Relaxed surfaces of Ni2ZnGe (Fm-3m)

Miller indices refer to the conventional cell with roughly a = 5.7 Å. A slab's termination, or an adsorbate's site, needn't be the most stable one. Unless it was free, the lattice is the bulk crystal's, which may come from another functional.

A (110) slab (5 Ge, 10 Ni and 5 Zn atoms), relaxed in RPBE:
20
Lattice="4.1523 0 0 0 5.8723 0 0 0 22.2847" pbc="T T F"
Zn 0 2.936 6.748
Ge 0 0 6.917
Ni 2.076 1.408 7.107
Ni 2.076 4.464 7.107
Ge 2.076 2.936 8.997
Zn 2.076 0 9.121
Ni 0 1.47 9.099
Ni 0 4.403 9.099
Ge 0 0 11.142
Ni 2.076 1.507 11.142
Zn 0 2.936 11.142
Ni 2.076 4.366 11.142
Zn 2.076 0 13.163
Ni 0 1.47 13.185
Ni 0 4.403 13.185
Ge 2.076 2.936 13.288
Ni 2.076 1.408 15.178
Ni 2.076 4.464 15.178
Ge 0 0 15.368
Zn 0 2.936 15.537

A (110) slab with H added as an adsorbate (10 Ge, 1 H, 20 Ni and 10 Zn atoms), relaxed in RPBE with the first 24 atoms held:
41
Lattice="4.1523 5.8723 0 -4.1523 5.8723 0 0 0 22.2847" pbc="T T F"
Zn 0 2.936 5.498
Zn 0 8.808 5.498
Ge 0 0 5.667
Ge 0 5.872 5.667
Ni -2.076 4.464 5.857
Ni 2.076 4.464 5.857
Ni -2.076 7.28 5.857
Ni 2.076 7.28 5.857
Ge -2.076 2.936 7.747
Ge 2.076 2.936 7.747
Ni 0 1.47 7.849
Ni 0 4.403 7.849
Ni 0 7.342 7.849
Ni 0 10.275 7.849
Zn -2.076 5.872 7.871
Zn 2.076 5.872 7.871
Ge 0 0 9.892
Zn 0 2.936 9.892
Ni -2.076 4.366 9.892
Ni 2.076 4.366 9.892
Ge 0 5.872 9.892
Ni -2.076 7.379 9.892
Ni 2.076 7.379 9.892
Zn 0 8.808 9.892
Zn 2.084 5.821 11.928
Zn -2.068 5.924 11.928
Ni -0.012 1.478 11.96
Ni -0.012 4.394 11.96
Ni 0.03 7.35 11.953
Ge -2.069 8.808 11.954
Ni 0.03 10.267 11.953
Ge -2.071 2.936 12.075
Ni -2.082 4.582 13.939
Ni 2.071 7.163 13.939
Ni 2.065 4.314 13.974
Ni -2.088 7.431 13.974
Ge -0.001 0.004 14.135
Ge -0.001 5.868 14.135
Zn -0.127 2.936 14.264
Zn 0.122 8.808 14.272
H -1.871 8.808 14.936

A (110) slab with S added as an adsorbate (10 Ge, 20 Ni, 1 S and 10 Zn atoms), relaxed in RPBE with the first 24 atoms held:
41
Lattice="4.1523 5.8723 0 -4.1523 5.8723 0 0 0 22.2847" pbc="T T F"
Zn 0 2.936 5.498
Zn 0 8.808 5.498
Ge 0 0 5.667
Ge 0 5.872 5.667
Ni -2.076 4.464 5.857
Ni 2.076 4.464 5.857
Ni -2.076 7.28 5.857
Ni 2.076 7.28 5.857
Ge -2.076 2.936 7.747
Ge 2.076 2.936 7.747
Ni 0 1.47 7.849
Ni 0 4.403 7.849
Ni 0 7.342 7.849
Ni 0 10.275 7.849
Zn -2.076 5.872 7.871
Zn 2.076 5.872 7.871
Ge 0 0 9.892
Zn 0 2.936 9.892
Ni -2.076 4.366 9.892
Ni 2.076 4.366 9.892
Ge 0 5.872 9.892
Ni -2.076 7.379 9.892
Ni 2.076 7.379 9.892
Zn 0 8.808 9.892
Ge -2.076 2.936 11.947
Zn -2.076 5.871 11.916
Zn 2.076 5.873 11.916
Ni 0.02 1.497 11.966
Ni 0.02 4.375 11.966
Ni -0.02 7.369 11.966
Ni -0.02 10.247 11.966
Ge 2.076 2.935 12.089
Ni -2.076 4.36 13.883
Ni 2.076 7.383 13.883
Ge 0 -0.001 14.099
Ni 2.076 4.647 14.056
Ge 0 5.871 14.099
Ni -2.076 7.095 14.057
Zn -0.041 2.935 14.389
Zn 0.041 8.807 14.389
S -2.076 8.807 15.575
